Relaxed structures from a DFT study of these cases:
- a 2-atom Pd cluster on Ru(0001), with a full layer of H in fcc hollows
- a single Pd adatom on Ru(0001), with a full layer of H in fcc hollows
- a 3-atom Pd cluster on Ru(0001), with a full layer of H in fcc hollows

They can include metastable forms and reference structures, such as a clean host or a free molecule. Learned potentials proposed many of the starting structures, and made any amorphous part.

A slab (H16PdRu64), relaxed in r2SCAN+rVV10 with the first 32 atoms held:
81
Lattice="10.788 0 0 -5.394 9.3427 0 0 0 25.9" pbc="T T F"
Ru -0.002 1.559 2
Ru 2.695 1.559 2
Ru 5.392 1.559 2
Ru 8.089 1.559 2
Ru -1.35 3.894 2
Ru 1.347 3.894 2
Ru 4.044 3.894 2
Ru 6.741 3.894 2
Ru -2.699 6.23 2
Ru -0.002 6.23 2
Ru 2.695 6.23 2
Ru 5.392 6.23 2
Ru -4.047 8.566 2
Ru -1.35 8.566 2
Ru 1.347 8.566 2
Ru 4.044 8.566 2
Ru 1.347 0.78 4.126
Ru 4.044 0.78 4.126
Ru 6.741 0.78 4.126
Ru 9.438 0.78 4.126
Ru -0.002 3.116 4.126
Ru 2.695 3.116 4.126
Ru 5.392 3.116 4.126
Ru 8.089 3.116 4.126
Ru -1.35 5.452 4.126
Ru 1.347 5.452 4.126
Ru 4.044 5.452 4.126
Ru 6.741 5.452 4.126
Ru -2.699 7.787 4.126
Ru -0.002 7.787 4.126
Ru 2.695 7.787 4.126
Ru 5.392 7.787 4.126
Ru -0.003 1.56 6.231
Ru 2.693 1.564 6.23
Ru 5.39 1.56 6.231
Ru 8.087 1.563 6.233
Ru -1.355 3.894 6.233
Ru 1.343 3.893 6.236
Ru 4.043 3.892 6.236
Ru 6.74 3.895 6.233
Ru -2.701 6.232 6.231
Ru -0.007 6.232 6.237
Ru 2.693 6.231 6.207
Ru 5.394 6.232 6.237
Ru -4.053 8.565 6.23
Ru -1.349 8.565 6.23
Ru 1.342 8.569 6.236
Ru 4.044 8.57 6.236
Ru 1.342 0.783 8.341
Ru 4.043 0.783 8.341
Ru 6.733 0.789 8.341
Ru 9.441 0.789 8.342
Ru -0.008 3.109 8.342
Ru 5.394 3.109 8.342
Ru -1.362 5.454 8.341
Ru 1.348 5.455 8.325
Ru 4.038 5.455 8.326
Ru 6.747 5.454 8.342
Ru -2.701 7.786 8.341
Ru 2.692 7.784 8.326
Ru 2.693 3.114 8.353
Ru 8.087 3.117 8.351
Ru -0.008 7.791 8.353
Ru 5.393 7.791 8.353
H 2.693 0.003 9.369
H 5.391 0.001 9.384
H 10.783 0.001 9.384
H 1.346 2.341 9.383
H 4.039 2.341 9.383
H 6.741 2.34 9.384
H 9.433 2.34 9.384
H 0 4.677 9.353
H 5.386 4.677 9.354
H 8.087 4.672 9.384
H -1.35 7.01 9.384
H 6.735 7.011 9.384
H 2.693 9.341 9.353
H 2.694 4.629 9.487
H 1.307 7.032 9.488
H 4.081 7.032 9.487
Pd 2.692 6.231 10.542

A slab (H16PdRu64), relaxed in RPBE with the first 32 atoms held:
81
Lattice="10.788 0 0 -5.394 9.3427 0 0 0 25.9" pbc="T T F"
Ru -0.002 1.559 2
Ru 2.695 1.559 2
Ru 5.392 1.559 2
Ru 8.089 1.559 2
Ru -1.35 3.894 2
Ru 1.347 3.894 2
Ru 4.044 3.894 2
Ru 6.741 3.894 2
Ru -2.699 6.23 2
Ru -0.002 6.23 2
Ru 2.695 6.23 2
Ru 5.392 6.23 2
Ru -4.047 8.566 2
Ru -1.35 8.566 2
Ru 1.347 8.566 2
Ru 4.044 8.566 2
Ru 1.347 0.78 4.126
Ru 4.044 0.78 4.126
Ru 6.741 0.78 4.126
Ru 9.438 0.78 4.126
Ru -0.002 3.116 4.126
Ru 2.695 3.116 4.126
Ru 5.392 3.116 4.126
Ru 8.089 3.116 4.126
Ru -1.35 5.452 4.126
Ru 1.347 5.452 4.126
Ru 4.044 5.452 4.126
Ru 6.741 5.452 4.126
Ru -2.699 7.787 4.126
Ru -0.002 7.787 4.126
Ru 2.695 7.787 4.126
Ru 5.392 7.787 4.126
Ru -0.001 1.558 6.278
Ru 2.695 1.562 6.277
Ru 5.392 1.558 6.278
Ru 8.089 1.561 6.28
Ru -1.352 3.893 6.28
Ru 1.346 3.893 6.285
Ru 4.045 3.893 6.285
Ru 6.743 3.893 6.28
Ru -2.699 6.231 6.278
Ru -0.004 6.23 6.285
Ru 2.695 6.23 6.259
Ru 5.394 6.23 6.285
Ru -4.05 8.564 6.278
Ru -1.347 8.564 6.278
Ru 1.345 8.567 6.285
Ru 4.045 8.567 6.285
Ru 1.345 0.781 8.435
Ru 4.046 0.781 8.435
Ru 6.736 0.787 8.434
Ru 9.442 0.787 8.434
Ru -0.005 3.109 8.434
Ru 2.695 3.111 8.443
Ru 5.396 3.109 8.434
Ru 8.089 3.116 8.444
Ru -1.358 5.452 8.434
Ru 1.349 5.453 8.426
Ru 4.042 5.453 8.426
Ru 6.749 5.452 8.434
Ru -2.699 7.785 8.435
Ru -0.006 7.79 8.443
Ru 2.695 7.785 8.426
Ru 5.396 7.79 8.443
H 2.695 0.002 9.484
H 5.393 0 9.494
H 8.089 0.002 9.47
H 10.786 0 9.494
H 1.348 2.339 9.494
H 4.042 2.339 9.494
H 6.745 2.34 9.495
H 9.434 2.34 9.495
H -0.002 4.673 9.47
H 5.392 4.673 9.47
H 8.089 4.668 9.495
H -1.348 7.009 9.494
H 6.739 7.009 9.494
H 2.696 4.63 9.605
H 1.31 7.03 9.605
H 4.081 7.03 9.604
Pd 2.695 6.23 10.713

A slab (H16PdRu64), relaxed in PBEsol with the first 32 atoms held:
81
Lattice="10.788 0 0 -5.394 9.3427 0 0 0 25.9" pbc="T T F"
Ru -0.002 1.559 2
Ru 2.695 1.559 2
Ru 5.392 1.559 2
Ru 8.089 1.559 2
Ru -1.35 3.894 2
Ru 1.347 3.894 2
Ru 4.044 3.894 2
Ru 6.741 3.894 2
Ru -2.699 6.23 2
Ru -0.002 6.23 2
Ru 2.695 6.23 2
Ru 5.392 6.23 2
Ru -4.047 8.566 2
Ru -1.35 8.566 2
Ru 1.347 8.566 2
Ru 4.044 8.566 2
Ru 1.347 0.78 4.126
Ru 4.044 0.78 4.126
Ru 6.741 0.78 4.126
Ru 9.438 0.78 4.126
Ru -0.002 3.116 4.126
Ru 2.695 3.116 4.126
Ru 5.392 3.116 4.126
Ru 8.089 3.116 4.126
Ru -1.35 5.452 4.126
Ru 1.347 5.452 4.126
Ru 4.044 5.452 4.126
Ru 6.741 5.452 4.126
Ru -2.699 7.787 4.126
Ru -0.002 7.787 4.126
Ru 2.695 7.787 4.126
Ru 5.392 7.787 4.126
Ru -0.001 1.559 6.223
Ru 2.695 1.562 6.221
Ru 5.392 1.559 6.223
Ru 8.089 1.561 6.225
Ru -1.352 3.893 6.225
Ru 1.345 3.892 6.229
Ru 4.045 3.892 6.229
Ru 6.743 3.893 6.225
Ru -2.699 6.231 6.223
Ru -0.005 6.23 6.229
Ru 2.695 6.23 6.204
Ru 5.395 6.23 6.229
Ru -4.05 8.564 6.221
Ru -1.347 8.564 6.221
Ru 1.345 8.568 6.229
Ru 4.045 8.568 6.229
Ru 1.344 0.782 8.327
Ru 4.046 0.782 8.327
Ru 6.736 0.788 8.328
Ru 9.443 0.788 8.328
Ru -0.006 3.108 8.328
Ru 2.695 3.111 8.336
Ru 5.396 3.108 8.328
Ru 8.089 3.116 8.335
Ru -1.359 5.452 8.328
Ru 1.348 5.452 8.317
Ru 4.043 5.452 8.316
Ru 6.75 5.452 8.328
Ru -2.699 7.785 8.327
Ru -0.006 7.79 8.336
Ru 2.695 7.786 8.317
Ru 5.397 7.79 8.336
H 0.001 4.674 9.345
H 5.39 4.674 9.345
H 2.695 9.341 9.345
H 2.695 0.002 9.355
H 5.392 0 9.368
H 10.787 0 9.368
H 1.348 2.338 9.368
H 4.042 2.338 9.368
H 6.744 2.339 9.369
H 9.434 2.339 9.369
H 8.089 4.669 9.369
H -1.349 7.01 9.368
H 6.74 7.01 9.368
H 2.695 4.62 9.477
H 1.301 7.035 9.477
H 4.09 7.035 9.478
Pd 2.695 6.23 10.509

A slab (H16Pd2Ru64), relaxed in r2SCAN+rVV10 with the first 32 atoms held:
82
Lattice="10.788 0 0 -5.394 9.3427 0 0 0 25.9" pbc="T T F"
Ru -0.002 1.559 2
Ru 2.695 1.559 2
Ru 5.392 1.559 2
Ru 8.089 1.559 2
Ru -1.35 3.894 2
Ru 1.347 3.894 2
Ru 4.044 3.894 2
Ru 6.741 3.894 2
Ru -2.699 6.23 2
Ru -0.002 6.23 2
Ru 2.695 6.23 2
Ru 5.392 6.23 2
Ru -4.047 8.566 2
Ru -1.35 8.566 2
Ru 1.347 8.566 2
Ru 4.044 8.566 2
Ru 1.347 0.78 4.126
Ru 4.044 0.78 4.126
Ru 6.741 0.78 4.126
Ru 9.438 0.78 4.126
Ru -0.002 3.116 4.126
Ru 2.695 3.116 4.126
Ru 5.392 3.116 4.126
Ru 8.089 3.116 4.126
Ru -1.35 5.452 4.126
Ru 1.347 5.452 4.126
Ru 4.044 5.452 4.126
Ru 6.741 5.452 4.126
Ru -2.699 7.787 4.126
Ru -0.002 7.787 4.126
Ru 2.695 7.787 4.126
Ru 5.392 7.787 4.126
Ru 0.001 1.559 6.24
Ru 2.698 1.557 6.232
Ru 5.392 1.559 6.229
Ru 8.089 1.555 6.231
Ru -1.357 3.896 6.216
Ru 1.354 3.891 6.239
Ru 4.047 3.893 6.232
Ru 6.734 3.898 6.231
Ru -0.006 6.235 6.216
Ru 2.697 6.228 6.241
Ru 5.396 6.229 6.234
Ru -4.045 8.563 6.234
Ru -1.357 8.57 6.231
Ru 1.35 8.568 6.231
Ru 4.041 8.568 6.249
Ru -2.698 6.23 6.251
Ru 1.349 0.779 8.345
Ru 4.039 0.787 8.346
Ru 6.742 0.78 8.333
Ru 9.442 0.776 8.349
Ru 0 3.12 8.294
Ru 2.699 3.114 8.345
Ru 5.384 3.117 8.346
Ru 8.106 3.107 8.344
Ru -1.326 5.438 8.333
Ru 1.344 5.448 8.294
Ru 4.046 5.451 8.345
Ru 0.015 7.778 8.344
Ru 2.701 7.786 8.35
Ru 5.4 7.783 8.345
Ru 6.738 5.454 8.352
Ru -2.702 7.788 8.352
H 0.002 0.015 9.384
H 2.706 0.005 9.386
H 1.347 2.35 9.361
H 4.044 2.337 9.384
H 6.741 2.349 9.353
H 8.061 4.614 9.439
H 2.685 4.667 9.361
H 5.395 4.662 9.386
H -4.023 6.995 9.397
H 4.034 6.999 9.384
H -1.314 7.063 9.439
H -0.012 9.338 9.353
H 2.701 9.341 9.379
H 9.219 2.307 9.586
H 1.263 7.214 9.587
Pd -1.198 3.814 10.534
Pd 0.145 6.139 10.534
H -0.228 4.804 11.577

A slab (H16Pd2Ru64), relaxed in RPBE with the first 32 atoms held:
82
Lattice="10.788 0 0 -5.394 9.3427 0 0 0 25.9" pbc="T T F"
Ru -0.002 1.559 2
Ru 2.695 1.559 2
Ru 5.392 1.559 2
Ru 8.089 1.559 2
Ru -1.35 3.894 2
Ru 1.347 3.894 2
Ru 4.044 3.894 2
Ru 6.741 3.894 2
Ru -2.699 6.23 2
Ru -0.002 6.23 2
Ru 2.695 6.23 2
Ru 5.392 6.23 2
Ru -4.047 8.566 2
Ru -1.35 8.566 2
Ru 1.347 8.566 2
Ru 4.044 8.566 2
Ru 1.347 0.78 4.126
Ru 4.044 0.78 4.126
Ru 6.741 0.78 4.126
Ru 9.438 0.78 4.126
Ru -0.002 3.116 4.126
Ru 2.695 3.116 4.126
Ru 5.392 3.116 4.126
Ru 8.089 3.116 4.126
Ru -1.35 5.452 4.126
Ru 1.347 5.452 4.126
Ru 4.044 5.452 4.126
Ru 6.741 5.452 4.126
Ru -2.699 7.787 4.126
Ru -0.002 7.787 4.126
Ru 2.695 7.787 4.126
Ru 5.392 7.787 4.126
Ru 0.003 1.559 6.29
Ru 2.701 1.556 6.279
Ru 5.395 1.558 6.274
Ru 8.091 1.555 6.278
Ru -1.354 3.895 6.268
Ru 1.353 3.891 6.29
Ru 4.049 3.892 6.279
Ru 6.737 3.896 6.279
Ru -2.696 6.228 6.301
Ru -0.004 6.233 6.268
Ru 2.697 6.226 6.29
Ru 5.398 6.228 6.281
Ru -4.043 8.561 6.281
Ru -1.353 8.568 6.279
Ru 1.351 8.566 6.278
Ru 4.043 8.566 6.298
Ru 1.352 0.776 8.437
Ru 4.043 0.785 8.437
Ru 6.743 0.779 8.422
Ru 9.445 0.774 8.441
Ru 0.001 3.117 8.391
Ru 2.701 3.113 8.435
Ru 5.388 3.114 8.436
Ru 8.107 3.106 8.446
Ru -1.325 5.437 8.436
Ru 1.347 5.448 8.391
Ru 4.05 5.449 8.437
Ru 6.741 5.451 8.442
Ru -2.698 7.787 8.442
Ru 0.016 7.776 8.446
Ru 2.705 7.784 8.442
Ru 5.402 7.782 8.44
H 0.005 0.014 9.496
H 2.71 0.004 9.495
H 1.351 2.348 9.472
H 4.046 2.336 9.493
H 6.74 2.345 9.468
H 2.689 4.664 9.472
H 5.397 4.659 9.495
H -4.019 6.992 9.505
H 4.037 6.997 9.496
H -0.009 9.341 9.468
H 2.702 9.341 9.488
H 8.063 4.612 9.564
H -1.311 7.062 9.563
H 9.223 2.307 9.709
H 1.266 7.211 9.71
Pd -1.216 3.801 10.709
Pd 0.147 6.161 10.71
H -0.34 4.869 11.792

A slab (H16Pd2Ru64), relaxed in PBEsol with the first 32 atoms held:
82
Lattice="10.788 0 0 -5.394 9.3427 0 0 0 25.9" pbc="T T F"
Ru -0.002 1.559 2
Ru 2.695 1.559 2
Ru 5.392 1.559 2
Ru 8.089 1.559 2
Ru -1.35 3.894 2
Ru 1.347 3.894 2
Ru 4.044 3.894 2
Ru 6.741 3.894 2
Ru -2.699 6.23 2
Ru -0.002 6.23 2
Ru 2.695 6.23 2
Ru 5.392 6.23 2
Ru -4.047 8.566 2
Ru -1.35 8.566 2
Ru 1.347 8.566 2
Ru 4.044 8.566 2
Ru 1.347 0.78 4.126
Ru 4.044 0.78 4.126
Ru 6.741 0.78 4.126
Ru 9.438 0.78 4.126
Ru -0.002 3.116 4.126
Ru 2.695 3.116 4.126
Ru 5.392 3.116 4.126
Ru 8.089 3.116 4.126
Ru -1.35 5.452 4.126
Ru 1.347 5.452 4.126
Ru 4.044 5.452 4.126
Ru 6.741 5.452 4.126
Ru -2.699 7.787 4.126
Ru -0.002 7.787 4.126
Ru 2.695 7.787 4.126
Ru 5.392 7.787 4.126
Ru 0.002 1.56 6.234
Ru 2.7 1.556 6.224
Ru 5.394 1.558 6.22
Ru 8.09 1.553 6.222
Ru -1.354 3.894 6.211
Ru 1.354 3.891 6.233
Ru 4.048 3.892 6.224
Ru 6.736 3.896 6.223
Ru -2.699 6.23 6.24
Ru -0.003 6.233 6.211
Ru 2.696 6.227 6.234
Ru 5.398 6.228 6.226
Ru -4.043 8.562 6.226
Ru -1.354 8.569 6.223
Ru 1.352 8.568 6.222
Ru 4.043 8.566 6.235
Ru 1.35 0.777 8.329
Ru 4.042 0.786 8.33
Ru 6.743 0.779 8.32
Ru 9.444 0.77 8.333
Ru 0.001 3.117 8.293
Ru 2.699 3.114 8.33
Ru 5.386 3.115 8.33
Ru 8.101 3.107 8.328
Ru -1.332 5.441 8.314
Ru 1.347 5.449 8.294
Ru 4.048 5.45 8.33
Ru 6.741 5.452 8.336
Ru -2.699 7.787 8.336
Ru 0.012 7.781 8.328
Ru 2.707 7.787 8.333
Ru 5.4 7.783 8.331
H 6.746 2.345 9.344
H -0.006 9.336 9.344
H 0.005 0.011 9.369
H 2.705 0.004 9.368
H 8.092 0 9.366
H 4.044 2.337 9.367
H 1.349 2.35 9.351
H 2.685 4.665 9.351
H 5.395 4.663 9.368
H -4.025 6.996 9.378
H 4.039 6.998 9.369
H 9.276 2.316 9.545
H 8.057 4.6 9.456
H -1.303 7.072 9.455
H 1.285 7.159 9.545
Pd -1.24 3.853 10.505
Pd 0.089 6.155 10.505
H -0.264 4.824 11.563

A slab (H16Pd3Ru64), relaxed in r2SCAN+rVV10 with the first 32 atoms held:
83
Lattice="10.788 0 0 -5.394 9.3427 0 0 0 25.9" pbc="T T F"
Ru -0.002 1.559 2
Ru 2.695 1.559 2
Ru 5.392 1.559 2
Ru 8.089 1.559 2
Ru -1.35 3.894 2
Ru 1.347 3.894 2
Ru 4.044 3.894 2
Ru 6.741 3.894 2
Ru -2.699 6.23 2
Ru -0.002 6.23 2
Ru 2.695 6.23 2
Ru 5.392 6.23 2
Ru -4.047 8.566 2
Ru -1.35 8.566 2
Ru 1.347 8.566 2
Ru 4.044 8.566 2
Ru 1.347 0.78 4.126
Ru 4.044 0.78 4.126
Ru 6.741 0.78 4.126
Ru 9.438 0.78 4.126
Ru -0.002 3.116 4.126
Ru 2.695 3.116 4.126
Ru 5.392 3.116 4.126
Ru 8.089 3.116 4.126
Ru -1.35 5.452 4.126
Ru 1.347 5.452 4.126
Ru 4.044 5.452 4.126
Ru 6.741 5.452 4.126
Ru -2.699 7.787 4.126
Ru -0.002 7.787 4.126
Ru 2.695 7.787 4.126
Ru 5.392 7.787 4.126
Ru -0.001 1.56 6.241
Ru 2.691 1.564 6.232
Ru 5.396 1.564 6.233
Ru 8.088 1.56 6.241
Ru -1.351 3.895 6.244
Ru 1.349 3.888 6.233
Ru 4.043 3.895 6.227
Ru 6.738 3.889 6.233
Ru -2.706 6.226 6.225
Ru 0.005 6.226 6.225
Ru 2.702 6.231 6.233
Ru 5.385 6.231 6.233
Ru -4.048 8.566 6.244
Ru -1.35 8.574 6.225
Ru 1.346 8.566 6.244
Ru 4.043 8.565 6.241
Ru 4.044 0.786 8.338
Ru 9.438 0.78 8.348
Ru 2.697 3.117 8.339
Ru 5.391 3.117 8.339
Ru 1.352 5.448 8.338
Ru 6.735 5.449 8.338
Ru -1.35 5.453 8.298
Ru 4.044 5.45 8.339
Ru -2.697 7.787 8.298
Ru -0.003 7.786 8.298
Ru 1.342 0.778 8.351
Ru 6.745 0.778 8.352
Ru -0.006 3.113 8.352
Ru 8.093 3.113 8.352
Ru 2.696 7.792 8.352
Ru 5.392 7.793 8.352
H 1.35 2.34 9.38
H 4.044 2.337 9.362
H 6.737 2.34 9.381
H -1.351 2.359 9.395
H 2.695 4.673 9.362
H 5.393 4.673 9.362
H 4.044 7.005 9.381
H -5.378 9.334 9.395
H 2.677 9.334 9.395
H 2.741 0.121 9.512
H 5.347 0.122 9.512
H 0.124 4.653 9.511
H 7.962 4.652 9.512
H 1.427 6.91 9.511
H 6.661 6.91 9.512
Pd -2.7 6.228 10.54
Pd 0.001 6.229 10.54
Pd -1.349 8.568 10.54
H -1.35 7.009 11.56

A slab (H16Pd3Ru64), relaxed in RPBE with the first 32 atoms held:
83
Lattice="10.788 0 0 -5.394 9.3427 0 0 0 25.9" pbc="T T F"
Ru -0.002 1.559 2
Ru 2.695 1.559 2
Ru 5.392 1.559 2
Ru 8.089 1.559 2
Ru -1.35 3.894 2
Ru 1.347 3.894 2
Ru 4.044 3.894 2
Ru 6.741 3.894 2
Ru -2.699 6.23 2
Ru -0.002 6.23 2
Ru 2.695 6.23 2
Ru 5.392 6.23 2
Ru -4.047 8.566 2
Ru -1.35 8.566 2
Ru 1.347 8.566 2
Ru 4.044 8.566 2
Ru 1.347 0.78 4.126
Ru 4.044 0.78 4.126
Ru 6.741 0.78 4.126
Ru 9.438 0.78 4.126
Ru -0.002 3.116 4.126
Ru 2.695 3.116 4.126
Ru 5.392 3.116 4.126
Ru 8.089 3.116 4.126
Ru -1.35 5.452 4.126
Ru 1.347 5.452 4.126
Ru 4.044 5.452 4.126
Ru 6.741 5.452 4.126
Ru -2.699 7.787 4.126
Ru -0.002 7.787 4.126
Ru 2.695 7.787 4.126
Ru 5.392 7.787 4.126
Ru 0 1.559 6.29
Ru 2.692 1.563 6.28
Ru 5.396 1.563 6.28
Ru 8.088 1.559 6.29
Ru -1.35 3.896 6.295
Ru 1.349 3.89 6.28
Ru 4.044 3.894 6.272
Ru 6.739 3.89 6.28
Ru -2.704 6.227 6.279
Ru 0.004 6.227 6.278
Ru 2.701 6.231 6.28
Ru 5.387 6.231 6.28
Ru -4.046 8.565 6.295
Ru -1.35 8.572 6.278
Ru 1.345 8.565 6.295
Ru 4.044 8.565 6.29
Ru 1.342 0.778 8.444
Ru 4.044 0.785 8.437
Ru 6.745 0.778 8.444
Ru 9.438 0.78 8.443
Ru -0.005 3.113 8.444
Ru 2.697 3.117 8.428
Ru 5.39 3.117 8.428
Ru 8.093 3.113 8.444
Ru 1.351 5.449 8.437
Ru 4.044 5.449 8.428
Ru 6.737 5.449 8.437
Ru -1.35 5.454 8.399
Ru -2.697 7.786 8.399
Ru -0.004 7.786 8.399
Ru 2.696 7.792 8.444
Ru 5.392 7.792 8.444
H 1.352 2.341 9.491
H 4.044 2.341 9.475
H 6.735 2.341 9.491
H -1.35 2.359 9.505
H 2.698 4.671 9.475
H 5.389 4.671 9.475
H 4.044 7.002 9.491
H -5.378 9.334 9.505
H 2.677 9.334 9.505
H 2.742 0.124 9.635
H 5.346 0.126 9.635
H 0.128 4.651 9.634
H 7.959 4.651 9.635
H 1.43 6.907 9.634
H 6.658 6.907 9.634
Pd -2.723 6.215 10.711
Pd 0.024 6.215 10.711
Pd -1.35 8.595 10.712
H -1.35 7.009 11.726

A slab (H16Pd3Ru64), relaxed in PBEsol with the first 32 atoms held:
83
Lattice="10.788 0 0 -5.394 9.3427 0 0 0 25.9" pbc="T T F"
Ru -0.002 1.559 2
Ru 2.695 1.559 2
Ru 5.392 1.559 2
Ru 8.089 1.559 2
Ru -1.35 3.894 2
Ru 1.347 3.894 2
Ru 4.044 3.894 2
Ru 6.741 3.894 2
Ru -2.699 6.23 2
Ru -0.002 6.23 2
Ru 2.695 6.23 2
Ru 5.392 6.23 2
Ru -4.047 8.566 2
Ru -1.35 8.566 2
Ru 1.347 8.566 2
Ru 4.044 8.566 2
Ru 1.347 0.78 4.126
Ru 4.044 0.78 4.126
Ru 6.741 0.78 4.126
Ru 9.438 0.78 4.126
Ru -0.002 3.116 4.126
Ru 2.695 3.116 4.126
Ru 5.392 3.116 4.126
Ru 8.089 3.116 4.126
Ru -1.35 5.452 4.126
Ru 1.347 5.452 4.126
Ru 4.044 5.452 4.126
Ru 6.741 5.452 4.126
Ru -2.699 7.787 4.126
Ru -0.002 7.787 4.126
Ru 2.695 7.787 4.126
Ru 5.392 7.787 4.126
Ru 0 1.56 6.232
Ru 2.692 1.564 6.225
Ru 5.396 1.564 6.225
Ru 8.088 1.56 6.232
Ru -1.35 3.895 6.236
Ru 1.35 3.889 6.225
Ru 4.044 3.894 6.218
Ru 6.738 3.889 6.225
Ru -2.705 6.226 6.22
Ru 0.005 6.226 6.22
Ru 2.702 6.231 6.225
Ru 5.386 6.231 6.225
Ru -4.047 8.566 6.236
Ru -1.35 8.573 6.22
Ru 1.346 8.566 6.236
Ru 4.044 8.564 6.232
Ru 1.341 0.778 8.335
Ru 4.044 0.787 8.329
Ru 6.747 0.779 8.335
Ru 9.438 0.78 8.334
Ru -0.006 3.112 8.335
Ru 2.697 3.117 8.325
Ru 5.39 3.117 8.325
Ru 8.094 3.112 8.335
Ru -1.35 5.449 8.289
Ru 1.353 5.448 8.329
Ru 4.044 5.449 8.325
Ru 6.735 5.448 8.329
Ru -2.701 7.789 8.289
Ru 0.001 7.788 8.289
Ru 2.697 7.793 8.336
Ru 5.391 7.793 8.336
H 1.351 2.34 9.365
H 4.044 2.339 9.354
H 6.737 2.34 9.365
H -1.35 2.356 9.378
H 2.696 4.672 9.354
H 5.391 4.672 9.354
H 4.044 7.004 9.365
H -5.38 9.335 9.378
H 2.679 9.335 9.378
H 2.737 0.122 9.506
H 5.351 0.123 9.506
H 0.123 4.648 9.506
H 7.963 4.648 9.507
H 1.43 6.913 9.506
H 6.658 6.913 9.506
Pd -2.693 6.232 10.512
Pd -0.006 6.233 10.512
Pd -1.35 8.56 10.512
H -1.35 7.009 11.532
